Relaxed point defects in CdBeSe2 (Pna21)

Each is one defect in a periodic cell, named by the atoms that it adds and removes. Nearby atoms may have rearranged, and its site needn't be the most stable one. Unless it was free, the lattice is the bulk crystal's, which may come from another functional.

In in place of one Cd atom (Be40Cd39InSe80, atomic moments summing to 0.7 μB), relaxed in r2SCAN:
160
Lattice="0 16.0636 0 6.7872 8.0318 -13.0499 -13.5744 8.0318 -6.525" pbc="T T T"
Se -7.195 19.41 -18.494
Se -7.145 27.28 -18.54
Cd -3.998 13.031 -16.314
Cd -7.4 15.065 -16.277
Cd -0.609 15.082 -16.318
Be -3.87 17.076 -16.294
Be -7.29 19.099 -16.274
Be -0.493 19.072 -16.304
Cd -4.002 21.067 -16.31
Cd -7.388 23.109 -16.32
Cd -0.605 23.113 -16.313
Be -3.882 25.104 -16.3
Be -7.275 27.091 -16.296
Be -0.488 27.101 -16.301
Se -6.053 17.289 -15.712
Se 0.735 17.285 -15.69
Se -2.657 18.865 -15.682
Se -6.044 25.31 -15.679
Se 0.743 25.316 -15.684
Se -2.653 26.89 -15.688
Se -6.42 12.825 -15.275
Se 0.357 12.839 -15.285
Se -3.037 15.272 -15.281
Se -6.422 20.88 -15.262
Se 0.354 20.869 -15.287
Se -3.033 23.306 -15.282
Cd -2.79 11.063 -13.052
Cd 3.985 11.061 -13.054
Cd -6.188 17.048 -13.07
Cd 0.593 17.045 -13.052
Cd -9.571 27.135 -13.057
Be -6.298 13.053 -13.034
Be 0.483 13.057 -13.04
Be -9.695 15.054 -13.034
Be -2.911 15.053 -13.037
Be 3.874 15.062 -13.041
Cd -9.58 19.098 -13.039
Cd -2.806 19.097 -13.045
Cd 3.999 19.098 -13.047
Be -6.298 21.092 -13.024
Be 0.463 21.078 -13.042
Be -9.686 23.082 -13.048
Be -2.91 23.091 -13.038
Be 3.85 23.051 -13.031
Cd -6.185 25.076 -13.045
Cd 0.608 25.073 -13.046
Se -4.135 13.268 -12.423
Se 2.648 13.272 -12.43
Se -7.527 14.844 -12.429
Se -0.749 14.84 -12.425
Se 6.04 14.874 -12.43
Se -4.136 21.308 -12.417
Se 2.616 21.282 -12.428
Se 5.968 22.725 -12.362
Se -7.529 22.873 -12.416
Se -0.749 22.874 -12.429
Se 3.042 8.813 -12.016
Se -7.147 11.258 -12.016
Se -0.36 11.254 -12.023
Se -10.541 16.854 -12.017
Se -3.769 16.851 -12.023
Se 3.021 16.858 -12.021
Se -7.146 19.286 -12.021
Se -0.379 19.283 -12.02
Se -10.524 24.886 -12.04
Se -3.757 24.889 -12.018
Be -3.885 9.041 -9.774
Be 2.903 9.039 -9.772
Be -7.275 11.041 -9.774
Be -0.491 11.037 -9.778
Cd -10.792 13.036 -9.791
Cd -3.999 13.03 -9.788
Cd 2.787 13.027 -9.795
Cd -7.391 15.081 -9.792
Cd -0.607 15.079 -9.788
Be -10.668 17.073 -9.776
Be -3.89 17.071 -9.778
Be 2.9 17.07 -9.775
Be -7.278 19.068 -9.777
Be -0.494 19.067 -9.775
Cd -10.786 21.062 -9.79
Cd -3.998 21.064 -9.785
Cd 2.789 21.063 -9.796
Cd -7.394 23.111 -9.781
Cd -0.608 23.109 -9.793
Be -10.652 25.106 -9.804
Se -6.05 9.253 -9.16
Se 0.737 9.251 -9.164
Se -9.442 10.831 -9.168
Se -2.655 10.825 -9.162
Se -6.051 17.284 -9.161
Se 0.737 17.285 -9.153
Se -9.442 18.859 -9.159
Se -2.66 18.855 -9.164
Se 4.132 18.858 -9.167
Se 4.125 10.825 -9.147
Se -3.035 7.242 -8.757
Se -6.429 12.84 -8.757
Se 0.358 12.836 -8.76
Se -9.818 15.274 -8.758
Se -3.038 15.274 -8.759
Se 3.757 15.268 -8.765
Se -6.429 20.866 -8.759
Se 0.359 20.869 -8.764
Se -9.826 23.307 -8.758
Se 3.742 7.24 -8.75
Be 0.485 5.033 -6.523
Be -2.907 7.025 -6.513
In -13.028 9.006 -6.494
Cd -6.187 9.012 -6.524
Cd 0.605 9.014 -6.527
Cd -9.566 11.093 -6.538
Cd -2.789 11.065 -6.525
Be -13.089 13.104 -6.51
Be -6.295 13.059 -6.512
Be 0.487 13.055 -6.516
Be -9.686 15.06 -6.513
Be -2.906 15.055 -6.515
Cd -12.955 17.043 -6.538
Cd -6.182 17.046 -6.525
Cd 0.606 17.05 -6.509
Cd -9.576 19.102 -6.523
Cd -2.797 19.096 -6.53
Be -13.095 21.037 -6.508
Be -6.296 21.081 -6.515
Be -9.684 23.082 -6.516
Se 2.65 5.238 -5.9
Se -7.523 6.801 -5.903
Se -0.743 6.815 -5.901
Se -10.922 13.282 -5.896
Se -4.132 13.271 -5.898
Se 2.652 13.273 -5.899
Se -7.525 14.843 -5.899
Se -0.742 14.841 -5.902
Se -10.93 21.305 -5.899
Se -4.135 21.303 -5.9
Se -10.477 8.834 -5.481
Se -3.758 8.823 -5.495
Se -7.144 11.261 -5.498
Se -0.359 11.257 -5.497
Se -10.53 16.858 -5.494
Se -3.754 16.853 -5.493
Se -7.146 19.286 -5.495
Se -0.368 19.303 -5.51
Be -0.49 3.017 -3.272
Cd -4 4.995 -3.264
Cd -0.604 7.049 -3.264
Be -3.885 9.04 -3.251
Be -0.489 11.037 -3.254
Cd -4 13.028 -3.261
Cd -0.605 15.069 -3.266
Be -3.881 17.067 -3.248
Se 0.754 17.292 -2.729
Se -2.649 2.79 -2.637
Se 0.744 9.253 -2.647
Se -2.653 10.824 -2.635
Se 0.358 4.807 -2.228
Se -3.035 7.239 -2.237
Se 0.362 12.831 -2.23
Se -3.029 15.268 -2.227

In in place of one Cd atom (Be16Cd15InSe32, charge +1), relaxed in HSE06:
64
Lattice="-6.7872 -8.0318 6.525 6.7872 -8.0318 6.525 -6.7872 8.0318 6.525" pbc="T T T"
Cd -0.617 -0.993 3.315
Se -2.641 2.793 3.878
Se 0.357 -3.239 4.294
Se -3.052 -0.787 4.292
Cd 0.611 -7.05 6.507
In -6.163 -7.041 6.534
Cd -2.748 -4.95 6.505
Cd 3.951 -5 6.502
Be -6.284 -2.995 6.505
Be 0.484 -3.006 6.535
Be -2.916 -1.01 6.533
Cd -6.177 0.989 6.529
Cd -2.759 3.018 6.523
Be -6.262 5.019 6.518
Se -4.146 -2.795 7.15
Se -0.75 -1.219 7.138
Se -3.764 -7.235 7.532
Se -7.145 -4.835 7.537
Se 3.037 -7.24 7.557
Se -0.344 -4.808 7.561
Se -3.748 0.788 7.55
Se -7.14 3.254 7.551
Cd -4.008 -11.05 9.783
Cd 2.783 -11.062 9.768
Cd -0.613 -9.007 9.789
Be -3.888 -7.009 9.825
Be 2.907 -7.017 9.801
Be -7.272 -5.053 9.826
Be -0.483 -5.043 9.801
Cd -4.014 -3.03 9.795
Cd -7.386 -0.989 9.781
Cd -0.64 -1.029 9.769
Be -3.882 1.021 9.784
Be -7.266 3.001 9.789
Se -6.039 -6.821 10.411
Se 0.751 -6.814 10.413
Se -2.648 -5.234 10.397
Se -6.038 1.219 10.394
Se -9.427 2.802 10.402
Se -2.651 2.803 10.4
Se 0.359 -11.26 10.809
Se -3.044 -8.808 10.816
Se -6.44 -3.243 10.818
Se 0.357 -3.238 10.817
Se -9.821 -0.795 10.812
Se -3.046 -0.773 10.813
Cd -2.779 -5.006 13.043
Be -9.688 -1.041 13.033
Be -2.928 -0.983 13.04
Be -2.907 -9.048 13.062
Cd -6.166 -7.049 13.061
Be -6.297 -2.998 13.064
Se -4.145 -10.824 13.668
Se -0.747 -9.271 13.666
Se -10.912 -2.803 13.663
Se -4.123 -2.784 13.655
Se -7.543 -1.214 13.67
Se -0.719 -1.181 13.674
Se -3.741 -7.247 14.098
Se -7.121 -4.803 14.1
Cd -4.005 -11.07 16.305
Be -3.838 -7.023 16.336
Be -7.292 -5.006 16.335
Se -6.041 -6.827 16.97

In in place of one Cd atom (Be16Cd15InSe32, atomic moments summing to 0.7 μB), relaxed in HSE06:
64
Lattice="-6.7872 -8.0318 6.525 6.7872 -8.0318 6.525 -6.7872 8.0318 6.525" pbc="T T T"
Cd -0.619 -1.003 3.291
Se -2.652 2.798 3.888
Se 0.366 -3.245 4.298
Se -3.048 -0.78 4.302
Cd 0.627 -7.047 6.532
Cd -2.759 -4.978 6.506
Cd 3.997 -4.997 6.516
Be -6.299 -2.955 6.532
Be 0.495 -3.001 6.534
Be -2.9 -1.011 6.538
Cd -6.153 0.978 6.507
Cd -2.796 3.032 6.526
Be -6.308 4.98 6.536
In -6.23 -7.054 6.569
Se -4.137 -2.79 7.142
Se -0.739 -1.217 7.133
Se 3.063 -7.255 7.554
Se -3.677 -7.234 7.565
Se -0.339 -4.797 7.554
Se -7.183 -4.679 7.599
Se -3.734 0.781 7.563
Se -7.126 3.191 7.557
Cd -4.001 -11.065 9.78
Cd 2.782 -11.056 9.786
Cd -0.612 -9.017 9.782
Be -3.863 -7.011 9.801
Be 2.913 -7.017 9.792
Be -7.283 -5.005 9.816
Be -0.48 -5.031 9.792
Cd -4.004 -3.027 9.786
Cd -7.397 -0.983 9.78
Cd -0.61 -0.995 9.777
Be -3.872 1.009 9.801
Be -7.259 2.99 9.797
Se -6.042 -6.811 10.379
Se 0.754 -6.814 10.392
Se -2.639 -5.228 10.408
Se -6.029 1.212 10.415
Se -9.424 2.8 10.393
Se -2.638 2.793 10.404
Se 0.354 -11.262 10.817
Se -3.04 -8.818 10.812
Se -6.43 -3.221 10.826
Se 0.359 -3.237 10.817
Se -9.827 -0.778 10.81
Se -3.031 -0.789 10.825
Be -2.901 -9.041 13.046
Cd -6.166 -7.038 13.04
Cd -2.767 -4.987 13.05
Be -6.318 -3.005 13.057
Be -2.935 -1.051 13.065
Be -9.685 -1.014 13.05
Se -4.137 -10.821 13.666
Se -0.744 -9.224 13.661
Se -10.936 -2.788 13.664
Se -4.173 -2.812 13.672
Se -0.82 -1.368 13.722
Se -7.532 -1.219 13.665
Se -3.731 -7.243 14.057
Se -7.153 -4.799 14.066
Cd -4.001 -11.06 16.307
Be -3.86 -7.013 16.29
Be -7.27 -5.024 16.301
Se -6.023 -6.809 16.851

In in place of one Cd atom (Be16Cd15InSe32, charge -1), relaxed in HSE06:
64
Lattice="-6.7872 -8.0318 6.525 6.7872 -8.0318 6.525 -6.7872 8.0318 6.525" pbc="T T T"
Cd -0.629 -1.002 3.236
Se -2.652 2.798 3.876
Se 0.356 -3.231 4.311
Se -3.051 -0.77 4.296
Cd -2.765 -4.961 6.51
Cd 4.017 -5.025 6.507
Be -6.341 -2.984 6.533
Be 0.514 -2.97 6.548
Be -2.902 -1.007 6.53
Cd -6.162 0.963 6.498
Cd -2.847 3.066 6.514
Cd 0.575 -7.047 6.575
Be -6.36 5.01 6.554
In -5.84 -7.193 6.689
Se -4.154 -2.786 7.127
Se -0.745 -1.205 7.138
Se 3.031 -7.266 7.55
Se -7.192 -4.718 7.552
Se -0.311 -4.745 7.561
Se -3.744 0.785 7.558
Se -7.088 3.176 7.579
Se -3.014 -7.22 7.806
Cd -0.645 -8.988 9.719
Be -7.278 -5.014 9.743
Cd -4.012 -11.051 9.795
Cd 2.749 -11.041 9.792
Be -3.773 -7.001 9.847
Be 2.9 -7.009 9.785
Be -0.478 -4.999 9.795
Cd -3.998 -3.027 9.768
Cd -7.416 -0.985 9.807
Cd -0.605 -0.951 9.799
Be -3.895 1.012 9.802
Be -7.266 2.996 9.818
Se -6.006 -6.827 10.317
Se 0.742 -6.801 10.388
Se -6.048 1.215 10.443
Se -9.443 2.817 10.396
Se -2.657 2.798 10.384
Se -2.616 -5.179 10.481
Se 0.316 -11.244 10.799
Se -6.426 -3.248 10.78
Se 0.364 -3.212 10.828
Se -3.054 -0.788 10.818
Se -9.841 -0.745 10.847
Se -3.027 -8.835 10.875
Cd -6.155 -7.049 12.997
Be -6.296 -3.093 13.004
Be -2.888 -9.054 13.085
Cd -2.734 -4.979 13.11
Be -2.98 -1.082 13.066
Be -9.619 -1.001 13.096
Se -7.447 -1.325 13.614
Se -4.119 -10.825 13.688
Se -0.737 -9.225 13.688
Se -4.199 -2.852 13.673
Se -10.962 -2.733 13.685
Se -0.916 -1.405 13.715
Se -7.192 -4.834 14.015
Se -3.729 -7.245 14.06
Cd -3.991 -11.039 16.329
Be -3.916 -6.993 16.287
Be -7.276 -5.028 16.26
Se -6.059 -6.778 16.799

Sb in place of one Cd atom (Be16Cd15SbSe32, charge +3), relaxed in r2SCAN:
64
Lattice="-6.7872 -8.0318 6.525 6.7872 -8.0318 6.525 -6.7872 8.0318 6.525" pbc="T T T"
Cd -0.622 -1.004 3.436
Se -2.644 2.787 3.875
Se 0.375 -3.249 4.3
Se -3.071 -0.798 4.29
Be -6.234 -2.949 6.443
Cd 0.605 -7.052 6.474
Sb -6.17 -7.039 6.534
Cd 3.825 -5.011 6.457
Cd -2.696 -4.842 6.461
Be 0.483 -3.019 6.54
Be -2.928 -0.994 6.53
Cd -6.2 0.988 6.542
Cd -2.734 2.991 6.521
Be -6.168 4.964 6.475
Se -0.754 -1.221 7.126
Se -4.148 -2.781 7.171
Se -3.795 -7.213 7.502
Se -7.161 -4.871 7.52
Se -3.769 0.799 7.54
Se -7.158 3.307 7.545
Se 3.018 -7.233 7.567
Se -0.34 -4.832 7.563
Cd 2.795 -11.06 9.741
Cd -0.696 -1.122 9.733
Cd -4.006 -11.034 9.781
Cd -0.606 -8.982 9.793
Be 2.895 -7.022 9.816
Be -0.484 -5.057 9.804
Cd -4.019 -3.026 9.815
Cd -7.355 -0.991 9.781
Be -3.897 1.028 9.762
Be -7.261 3.017 9.781
Be -3.913 -6.999 9.916
Be -7.282 -5.08 9.921
Se -6.051 -6.831 10.446
Se 0.742 -6.811 10.436
Se -2.658 -5.235 10.378
Se -6.046 1.226 10.374
Se -9.42 2.812 10.396
Se -2.672 2.812 10.391
Se 0.376 -11.236 10.788
Se -3.039 -8.807 10.814
Se -6.44 -3.248 10.826
Se 0.378 -3.248 10.807
Se -9.798 -0.822 10.794
Se -3.051 -0.759 10.801
Cd -2.787 -5.018 13.023
Be -9.662 -1.103 12.98
Be -2.99 -0.941 13.007
Be -2.908 -9.06 13.066
Cd -6.168 -7.06 13.095
Be -6.286 -2.988 13.079
Se -4.097 -2.777 13.641
Se -4.151 -10.819 13.673
Se -0.754 -9.323 13.678
Se -10.87 -2.822 13.664
Se -7.551 -1.193 13.681
Se -0.68 -1.169 13.694
Se -3.739 -7.245 14.115
Se -7.102 -4.812 14.127
Cd -3.991 -11.083 16.291
Be -3.737 -7.037 16.341
Be -7.352 -4.927 16.344
Se -6.045 -6.828 16.998

Sb in place of one Cd atom (Be16Cd15SbSe32, charge +1), loosely relaxed in r2SCAN:
64
Lattice="-6.7872 -8.0318 6.525 6.7872 -8.0318 6.525 -6.7872 8.0318 6.525" pbc="T T T"
Cd -0.641 -1.04 3.307
Se -2.662 2.793 3.894
Se 0.364 -3.256 4.297
Se -3.054 -0.782 4.301
Cd 0.625 -7.057 6.528
Cd 3.93 -4.987 6.498
Cd -2.751 -4.906 6.473
Be 0.484 -3.011 6.534
Be -6.294 -2.903 6.503
Be -2.906 -0.997 6.541
Cd -6.16 0.979 6.499
Cd -2.792 3.024 6.53
Be -6.294 4.929 6.519
Sb -6.244 -7.031 6.639
Se -0.743 -1.218 7.141
Se -4.149 -2.768 7.157
Se -3.712 -7.213 7.516
Se -7.16 3.17 7.545
Se 3.069 -7.252 7.551
Se -0.358 -4.814 7.55
Se -7.214 -4.621 7.578
Se -3.748 0.79 7.559
Cd -4.011 -11.057 9.775
Cd 2.777 -11.047 9.776
Cd -0.628 -9.006 9.788
Be -3.9 -7.001 9.816
Be 2.903 -7.021 9.791
Be -7.307 -4.987 9.823
Be -0.498 -5.039 9.789
Cd -4.014 -3.022 9.796
Cd -7.383 -0.98 9.781
Cd -0.629 -1.031 9.775
Be -3.887 1.009 9.793
Be -7.271 2.985 9.789
Se -6.082 -6.815 10.337
Se 0.741 -6.813 10.39
Se -2.665 -5.233 10.405
Se -6.039 1.216 10.42
Se -9.44 2.802 10.389
Se -2.658 2.797 10.408
Se 0.352 -11.245 10.811
Se -3.064 -8.808 10.803
Se 0.357 -3.25 10.81
Se -6.437 -3.221 10.835
Se -9.825 -0.799 10.791
Se -3.032 -0.783 10.818
Be -2.925 -9.025 13.048
Cd -6.195 -7.045 13.012
Be -9.696 -1.047 13.008
Be -2.95 -1.047 13.049
Cd -2.808 -4.992 13.05
Be -6.334 -3.009 13.071
Se -4.153 -10.807 13.671
Se -0.762 -9.21 13.669
Se -10.938 -2.795 13.664
Se -4.184 -2.797 13.675
Se -0.828 -1.434 13.727
Se -7.56 -1.213 13.677
Se -3.781 -7.238 14.079
Se -7.155 -4.819 14.092
Cd -4.01 -11.074 16.298
Be -3.847 -7.024 16.316
Be -7.304 -4.996 16.331
Se -6.038 -6.812 16.959

Sb in place of one Cd atom (Be16Cd15SbSe32, charge -1), loosely relaxed in r2SCAN:
64
Lattice="-6.7872 -8.0318 6.525 6.7872 -8.0318 6.525 -6.7872 8.0318 6.525" pbc="T T T"
Cd -0.63 -1.02 3.103
Se -2.659 2.78 3.885
Se 0.341 -3.218 4.276
Se -3.018 -0.769 4.285
Cd -3.15 -4.957 6.379
Sb -5.542 -6.468 6.509
Cd 3.967 -5.065 6.517
Be 0.427 -3.03 6.535
Be -2.893 -0.937 6.537
Cd -6.164 0.99 6.472
Cd -2.801 3.063 6.518
Be -6.382 5.012 6.512
Cd 0.52 -7.005 6.574
Be -6.311 -2.876 6.569
Se -4.175 -2.621 7.192
Se -0.751 -1.209 7.16
Se 2.991 -7.28 7.539
Se -0.554 -4.777 7.489
Se -3.75 0.842 7.55
Se -7.107 3.19 7.541
Se -7.228 -4.615 7.6
Se -3.225 -7.391 7.814
Be -0.549 -5.033 9.733
Cd -4.022 -11.073 9.783
Cd 2.799 -11.052 9.797
Cd -0.629 -9.044 9.75
Be 2.889 -7.033 9.774
Be -7.279 -5.034 9.814
Cd -3.99 -3.048 9.787
Cd -7.394 -0.984 9.835
Cd -0.632 -1.007 9.827
Be -3.886 1.009 9.8
Be -7.246 3 9.777
Be -3.83 -7.1 9.889
Se -6.04 -6.851 10.34
Se -9.402 2.79 10.314
Se 0.715 -6.816 10.356
Se -6.036 1.224 10.44
Se -2.638 2.79 10.412
Se -2.672 -5.245 10.477
Se 0.372 -11.253 10.84
Se -6.417 -3.254 10.819
Se 0.345 -3.267 10.782
Se -3.067 -0.796 10.816
Se -3.016 -8.897 10.911
Se -9.831 -0.776 10.857
Cd -6.189 -7.07 12.988
Be -6.258 -3.085 13.047
Be -2.93 -9.103 13.112
Cd -2.757 -5.014 13.104
Be -9.635 -1.118 13.121
Be -2.912 -1.081 13.063
Se -7.445 -1.325 13.641
Se -0.804 -1.291 13.591
Se -4.181 -10.885 13.702
Se -0.769 -9.18 13.715
Se -10.966 -2.812 13.675
Se -4.149 -2.844 13.685
Se -3.774 -7.279 14.054
Se -7.154 -4.842 14.062
Cd -4.006 -11.054 16.337
Be -3.871 -7.015 16.273
Be -7.262 -5.017 16.309
Se -6.047 -6.823 16.842

Sb in place of one Cd atom (Be16Cd15SbSe32, charge -3), loosely relaxed in r2SCAN:
64
Lattice="-6.7872 -8.0318 6.525 6.7872 -8.0318 6.525 -6.7872 8.0318 6.525" pbc="T T T"
Cd -0.331 -0.697 3.057
Se -2.653 2.85 3.802
Se 0.335 -3.104 4.243
Se -2.845 -0.712 4.255
Cd 5.147 -6.254 6.331
Cd -6.071 0.823 6.426
Cd -2.961 3.069 6.419
Cd 0.595 -6.956 6.53
Cd -2.816 -4.963 6.485
Be -6.296 -2.913 6.548
Be 0.585 -2.894 6.512
Be -2.773 -0.95 6.511
Be -6.376 4.918 6.511
Sb -6.542 -8.247 6.899
Se -4.071 -2.684 7.079
Se -0.673 -1.171 7.251
Se 2.977 -7.331 7.529
Se -3.815 -7.109 7.55
Se -0.354 -4.707 7.511
Se -3.693 0.791 7.547
Se -6.99 2.968 7.515
Se -6.895 -4.629 7.659
Cd 2.853 -10.932 9.735
Be -0.45 -4.963 9.746
Cd -4.067 -3.018 9.712
Cd -0.636 -8.981 9.754
Be 2.96 -7.029 9.751
Be -3.873 -6.899 9.782
Be -7.238 -4.874 9.784
Cd -7.492 -0.84 9.761
Be -3.832 1.021 9.796
Be -7.213 3.06 9.758
Cd -3.973 -11.099 9.9
Cd -0.48 -0.826 9.992
Se 0.78 -6.793 10.343
Se -2.595 -5.147 10.4
Se -6.007 1.275 10.428
Se -9.385 2.881 10.361
Se -2.595 2.762 10.509
Se -5.933 -6.531 10.624
Se 0.387 -11.166 10.793
Se -3.053 -8.745 10.783
Se 0.424 -3.215 10.791
Se -6.51 -3.048 10.797
Se -3.053 -0.819 10.795
Se -9.91 -0.716 10.816
Be -2.961 -9.021 13.024
Be -6.596 -2.971 13.025
Be -3.262 -1.191 13.019
Cd -2.724 -4.859 13.051
Be -9.836 -0.902 13.097
Cd -6.165 -6.961 13.203
Se -4.052 -10.864 13.537
Se -0.779 -9.213 13.658
Se -4.537 -2.895 13.656
Se -10.988 -2.794 13.748
Se -7.657 -1.107 13.651
Se -1.506 -2.194 13.794
Se -3.677 -7.164 14.037
Se -7.378 -4.753 14.031
Cd -3.977 -10.993 16.13
Be -3.882 -6.913 16.262
Be -7.283 -4.95 16.262
Se -5.969 -6.603 16.844

Sb in place of one Cd atom (Be16Cd15SbSe32, charge -2, atomic moments summing to 0.5 μB), loosely relaxed in r2SCAN:
64
Lattice="-6.7872 -8.0318 6.525 6.7872 -8.0318 6.525 -6.7872 8.0318 6.525" pbc="T T T"
Cd -0.56 -0.905 3.375
Se -2.683 2.848 3.856
Se 0.374 -3.195 4.326
Se -3.025 -0.741 4.328
Cd 4.985 -6.013 6.291
Cd 0.638 -6.951 6.538
Cd -6.143 0.923 6.482
Cd -2.93 3.097 6.464
Cd -2.838 -5.01 6.555
Be 0.587 -2.955 6.582
Be -6.312 -2.92 6.594
Be -2.851 -0.961 6.562
Be -6.345 4.934 6.57
Se -4.098 -2.716 7.116
Se -0.705 -1.19 7.206
Se 3.028 -7.295 7.573
Se -3.792 -7.185 7.587
Se -0.373 -4.747 7.559
Se -3.733 0.816 7.564
Se -7.099 3.099 7.562
Se -6.934 -4.633 7.704
Cd -0.635 -8.99 9.747
Cd -4.059 -3.022 9.736
Cd -3.987 -11.055 9.848
Cd 2.782 -11.022 9.813
Be -3.889 -6.984 9.784
Be 2.922 -6.995 9.792
Be -0.486 -5.036 9.787
Be -7.29 -4.922 9.808
Cd -7.458 -0.919 9.783
Be -3.848 1.02 9.808
Be -7.232 3.032 9.816
Cd -0.58 -0.985 9.872
Se 0.748 -6.819 10.38
Se -2.656 -5.198 10.401
Se -6.018 1.244 10.43
Se -2.622 2.812 10.402
Se -9.381 2.853 10.413
Se -6.049 -6.733 10.484
Se 0.34 -11.179 10.826
Se -3.042 -8.785 10.801
Se 0.383 -3.315 10.841
Se -6.462 -3.131 10.828
Se -9.883 -0.718 10.799
Se -3.098 -0.826 10.851
Be -2.94 -9.079 13.036
Cd -2.746 -4.946 13.029
Be -6.409 -2.937 13.029
Cd -6.174 -6.975 13.142
Be -3.044 -1.129 13.13
Be -9.759 -0.907 13.075
Se -4.054 -10.904 13.591
Se -7.569 -1.123 13.643
Se -0.764 -9.198 13.676
Se -4.286 -2.871 13.697
Se -10.988 -2.73 13.72
Se -1.027 -1.648 13.943
Se -3.676 -7.216 13.994
Se -7.3 -4.702 13.972
Cd -4.028 -10.996 16.185
Be -3.808 -6.92 16.213
Be -7.305 -4.875 16.2
Se -5.947 -6.555 16.53
Sb -6.499 -7.812 18.91

Sb in place of one Cd atom (Be16Cd15SbSe32, atomic moments summing to 0.5 μB), loosely relaxed in r2SCAN:
64
Lattice="-6.7872 -8.0318 6.525 6.7872 -8.0318 6.525 -6.7872 8.0318 6.525" pbc="T T T"
Cd -0.625 -1.012 3.168
Se -2.664 2.775 3.904
Se 0.342 -3.227 4.286
Se -3.027 -0.788 4.285
Cd 0.591 -7.045 6.547
Sb -5.806 -6.581 6.491
Cd -2.83 -4.976 6.483
Cd 3.913 -5.037 6.491
Be 0.473 -3.006 6.528
Be -6.315 -2.92 6.542
Be -2.904 -1.007 6.524
Cd -6.171 1.015 6.502
Cd -2.809 3.026 6.536
Be -6.335 5.019 6.531
Se -0.754 -1.226 7.136
Se -4.155 -2.772 7.157
Se -0.384 -4.793 7.542
Se 3.032 -7.272 7.552
Se -7.289 -4.604 7.62
Se -3.755 0.78 7.55
Se -7.131 3.216 7.564
Se -3.418 -7.299 7.696
Cd -4.025 -11.066 9.781
Cd 2.78 -11.058 9.794
Cd -0.615 -9.04 9.78
Be 2.896 -7.035 9.791
Be -7.294 -5.023 9.846
Be -0.499 -5.038 9.785
Cd -4.007 -3.04 9.792
Cd -0.661 -1.06 9.783
Cd -7.396 -0.979 9.806
Be -3.894 1 9.789
Be -7.273 2.998 9.799
Be -3.837 -7.036 9.877
Se -6.042 -6.829 10.355
Se 0.732 -6.826 10.389
Se -6.045 1.224 10.428
Se -9.447 2.781 10.387
Se -2.658 2.787 10.395
Se -2.648 -5.229 10.453
Se 0.352 -11.28 10.831
Se 0.363 -3.259 10.809
Se -6.428 -3.231 10.825
Se -9.835 -0.787 10.83
Se -3.064 -0.796 10.818
Se -3.029 -8.857 10.857
Cd -6.186 -7.061 13.014
Be -2.906 -9.063 13.077
Cd -2.767 -4.996 13.085
Be -6.277 -3.041 13.053
Be -9.641 -1.084 13.064
Be -2.896 -1.054 13.062
Se -0.762 -1.263 13.626
Se -4.154 -10.834 13.686
Se -0.746 -9.192 13.688
Se -10.94 -2.799 13.674
Se -4.145 -2.815 13.686
Se -7.483 -1.274 13.665
Se -3.757 -7.257 14.058
Se -7.156 -4.821 14.054
Cd -4.001 -11.071 16.319
Be -3.882 -7.03 16.283
Be -7.292 -5.022 16.287
Se -6.084 -6.857 16.79

Sb in place of one Cd atom (Be16Cd15SbSe32, charge +2, atomic moments summing to 0.7 μB), loosely relaxed in r2SCAN:
64
Lattice="-6.7872 -8.0318 6.525 6.7872 -8.0318 6.525 -6.7872 8.0318 6.525" pbc="T T T"
Cd -0.636 -1.018 3.379
Se -2.66 2.79 3.885
Se 0.365 -3.255 4.298
Se -3.071 -0.788 4.297
Cd 0.61 -7.052 6.503
Cd 3.881 -4.997 6.482
Cd -2.737 -4.883 6.47
Be 0.478 -3.015 6.536
Be -6.268 -2.938 6.474
Be -2.923 -0.995 6.535
Cd -6.192 0.98 6.524
Cd -2.776 3.012 6.526
Be -6.243 4.953 6.496
Sb -6.225 -7.031 6.576
Se -0.755 -1.222 7.135
Se -4.153 -2.774 7.164
Se -3.788 -7.211 7.498
Se -7.188 -4.741 7.549
Se -3.767 0.794 7.549
Se -7.165 3.236 7.543
Se 3.043 -7.243 7.556
Se -0.359 -4.819 7.558
Cd 2.78 -11.054 9.761
Cd -4.011 -11.048 9.779
Cd -0.622 -8.995 9.792
Be -3.914 -7.003 9.846
Be 2.892 -7.02 9.801
Be -0.499 -5.047 9.797
Cd -4.019 -3.023 9.807
Cd -0.663 -1.067 9.754
Cd -7.377 -0.981 9.782
Be -3.895 1.018 9.779
Be -7.274 3.001 9.785
Be -7.3 -5.032 9.861
Se -6.071 -6.817 10.386
Se 0.736 -6.808 10.417
Se -2.669 -5.238 10.392
Se -6.046 1.225 10.399
Se -9.436 2.803 10.396
Se -2.665 2.8 10.403
Se 0.358 -11.246 10.801
Se -3.058 -8.805 10.806
Se -6.444 -3.233 10.827
Se 0.359 -3.246 10.806
Se -9.822 -0.803 10.796
Se -3.041 -0.769 10.814
Cd -2.804 -5.007 13.035
Be -9.69 -1.063 12.999
Be -2.964 -1 13.033
Be -2.922 -9.043 13.053
Cd -6.188 -7.049 13.054
Be -6.319 -2.997 13.071
Se -4.157 -10.812 13.674
Se -0.764 -9.273 13.675
Se -10.917 -2.799 13.664
Se -4.148 -2.787 13.659
Se -0.768 -1.323 13.724
Se -7.562 -1.202 13.679
Se -3.763 -7.244 14.093
Se -7.139 -4.81 14.105
Cd -4.007 -11.076 16.297
Be -3.809 -7.027 16.327
Be -7.325 -4.971 16.335
Se -6.043 -6.82 16.97
